Relaxed crystal structures

TeBr2 (P1), relaxed in rev-vdW-DF2:
{"group": "P1", "cell": {"a": 4.103, "b": 6.868, "c": 8.165, "alpha": 66.37, "beta": 95.5, "gamma": 75.31}, "sites": [["Te", "1a", 0, 0, 0], ["Te", "1a", 0.2877, 0.365, 0.9003], ["Br", "1a", -0.005, 0.2655, 0.6164], ["Br", "1a", 0.3993, 0.3677, 0.2137], ["Br", "1a", 0.6705, 0.7295, 0.7753], ["Br", "1a", 1.1046, 0.8511, 0.3485]]}

AuCl (I41/amd), relaxed in rev-vdW-DF2:
{"group": "I4_1/amd", "origin": 2, "cell": {"a": 6.863, "c": 8.54}, "sites": [["Au", "8c", 0, 0, 0], ["Cl", "8e", 0, 0.25, 0.183]]}

TeI (C2/m), relaxed in rev-vdW-DF2:
{"group": "C2/m", "cell": {"a": 15.534, "b": 4.214, "c": 12.035, "beta": 128.68}, "sites": [["Te", "4i", 0.0811, 0, 0.3442], ["Te", "4i", 0.3008, 0, 0.6841], ["I", "4i", 0.1073, 0, 0.945], ["I", "4i", 0.3466, 0, 0.3117]]}

TeBr (C2/m), relaxed in rev-vdW-DF2:
{"group": "C2/m", "cell": {"a": 14.449, "b": 4.114, "c": 11.647, "beta": 130.51}, "sites": [["Te", "4i", 0.1082, 0, 0.3076], ["Te", "4i", 0.2303, 0, 0.656], ["Br", "4i", 0.3347, 0, 0.9413], ["Br", "4i", 0.4649, 0, 0.3155]]}
